Relaxed structures from a DFT study of B on Si's site next to interstitial H in SiC (P63mc); 4H polytype, on the hexagonal site of Si

They can include metastable forms, forms that only their symmetry keeps from distorting, and reference structures, such as a clean host or a free molecule. Many lattices were held, and may come from another functional. Learned potentials proposed many of the starting structures, and made any amorphous part.

A supercell with the defect (1 B, 80 C, 1 H and 79 Si atoms, charge -1, net moment 1 μB), relaxed in HSE06:
161
Lattice="-6.1558 10.6622 0 7.6948 -2.6655 -10.0772 -12.3116 -5.3311 0" pbc="T T T"
Si -4.607 -7.982 -10.074
Si 1.523 -2.664 -10.073
Si 4.615 -2.663 -10.073
Si -9.226 0.001 -10.073
Si -0.007 -0.016 -10.074
Si -4.621 2.663 -10.074
Si -1.538 2.661 -10.071
Si 1.543 2.661 -10.072
Si -3.083 5.333 -10.07
Si 0.006 5.336 -10.07
C -6.152 -5.328 -8.192
C -3.077 -5.219 -8.217
B -3.077 -3.554 -8.227
C -7.665 -2.669 -8.189
C -4.519 -2.72 -8.218
C -1.635 -2.721 -8.214
C 1.51 -2.667 -8.182
C 4.61 -2.661 -8.184
C -9.227 0.001 -8.184
C -6.14 -0.015 -8.187
C -3.079 -0.005 -8.188
C -0.016 -0.024 -8.184
C 3.077 -0.003 -8.187
C -10.762 2.696 -8.185
C -7.701 2.686 -8.187
C -4.618 2.665 -8.184
C -1.538 2.664 -8.182
C 1.545 2.658 -8.184
C -6.162 5.333 -8.186
C -3.082 5.332 -8.182
C 0.005 5.339 -8.182
Si -4.582 -6.164 -7.571
Si -6.092 -3.55 -7.572
Si -0.066 -3.552 -7.567
Si -7.682 -0.894 -7.563
Si -4.591 -0.942 -7.568
Si -1.57 -0.946 -7.569
Si 1.529 -0.895 -7.557
Si 4.623 -0.882 -7.559
Si -9.232 1.789 -7.562
Si -6.158 1.775 -7.563
Si -3.082 1.768 -7.558
Si -0.004 1.76 -7.56
Si 3.096 1.775 -7.562
Si -4.628 4.444 -7.556
Si -1.54 4.445 -7.558
Si 1.543 4.442 -7.56
Si -7.729 4.492 -7.567
Si -3.095 7.111 -7.557
Si 0.005 7.126 -7.561
H -3.074 -3.548 -6.518
C -7.692 -6.216 -5.663
C -9.23 -3.555 -5.667
C -6.144 -3.552 -5.663
C -10.774 -0.889 -5.668
C -7.694 -0.89 -5.667
C -4.615 -0.899 -5.659
C -1.545 -0.9 -5.658
C 1.538 -0.889 -5.661
C -12.312 1.782 -5.666
C -9.236 1.779 -5.667
C -6.16 1.776 -5.664
C -3.083 1.772 -5.663
C -0.003 1.773 -5.666
C -4.623 4.443 -5.659
C -1.543 4.443 -5.664
C -10.766 4.454 -5.662
C -7.704 4.451 -5.658
C -6.168 7.11 -5.656
C -3.082 7.11 -5.661
C -3.078 -3.553 -5.428
Si -6.149 -5.325 -5.04
Si -7.686 -2.668 -5.049
Si -4.631 -2.656 -4.984
Si -1.524 -2.656 -4.981
Si -9.232 0.002 -5.048
Si -6.153 -0.003 -5.045
Si -3.08 -0.007 -5.039
Si -0.005 -0.004 -5.042
Si 3.08 0.001 -5.042
Si -10.771 2.677 -5.049
Si -7.697 2.671 -5.045
Si -4.621 2.664 -5.041
Si -1.543 2.662 -5.046
Si 1.54 2.663 -5.048
Si -9.234 5.317 -4.984
Si -6.164 5.335 -5.037
Si -3.082 5.332 -5.041
Si 0 5.334 -5.047
Si -4.624 7.996 -5.04
Si -1.539 8.001 -5.042
C -9.232 -5.331 -3.152
C -10.773 -2.667 -3.164
C -7.691 -2.668 -3.16
C -12.313 0 -3.164
C -9.233 0 -3.163
C -6.157 -0.002 -3.151
C -13.849 2.666 -3.153
C -10.772 2.67 -3.16
C -7.697 2.665 -3.151
C -1.544 2.662 -3.161
C -3.079 5.33 -3.152
C -4.63 -2.658 -3.104
C -3.08 -0.002 -3.144
C 0 0 -3.15
C -4.62 2.663 -3.149
C -12.309 5.332 -3.146
C -9.233 5.316 -3.104
C -6.157 5.331 -3.142
C -7.679 8.006 -3.101
C -4.616 7.997 -3.145
Si -10.771 -4.44 -2.521
Si -7.693 -4.441 -2.52
Si -12.314 -1.779 -2.535
Si -9.23 -1.779 -2.534
Si -6.165 -1.773 -2.502
Si -3.077 -1.774 -2.499
Si -13.848 0.889 -2.521
Si -10.772 0.893 -2.535
Si -7.695 0.888 -2.522
Si -4.62 0.886 -2.516
Si -1.539 0.889 -2.519
Si -9.234 3.544 -2.502
Si -15.385 3.555 -2.517
Si -12.308 3.554 -2.52
Si -6.158 3.552 -2.516
Si -3.078 3.553 -2.521
Si -10.774 6.219 -2.5
Si -7.691 6.219 -2.498
Si -4.614 6.22 -2.515
Si -6.145 8.893 -2.496
C -12.324 -1.784 -0.658
C -9.221 -1.784 -0.657
C -10.773 0.902 -0.658
C -10.768 -4.434 -0.632
C -6.16 -1.774 -0.61
C -13.842 0.887 -0.633
C -7.7 0.884 -0.634
C -4.621 0.886 -0.619
C -1.539 0.888 -0.623
C -9.232 3.548 -0.611
C -15.383 3.556 -0.62
C -12.308 3.555 -0.624
C -6.159 3.551 -0.618
C -3.079 3.553 -0.626
C -13.847 6.221 -0.623
C -10.772 6.219 -0.608
C -7.69 6.22 -0.606
C -4.612 6.219 -0.618
C -9.233 8.887 -0.607
C -6.146 8.893 -0.605
Si -13.845 -2.663 -0.008
Si -7.703 -2.663 -0.002
Si -10.774 -2.63 -0.01
Si -15.375 0 -0.002
Si -12.28 -0.02 -0.01
Si -9.266 -0.019 -0.009
Si -13.845 2.657 -0.002
Si -10.773 2.656 -0.003
Si -4.618 2.664 0
Si -15.393 5.339 -0.002
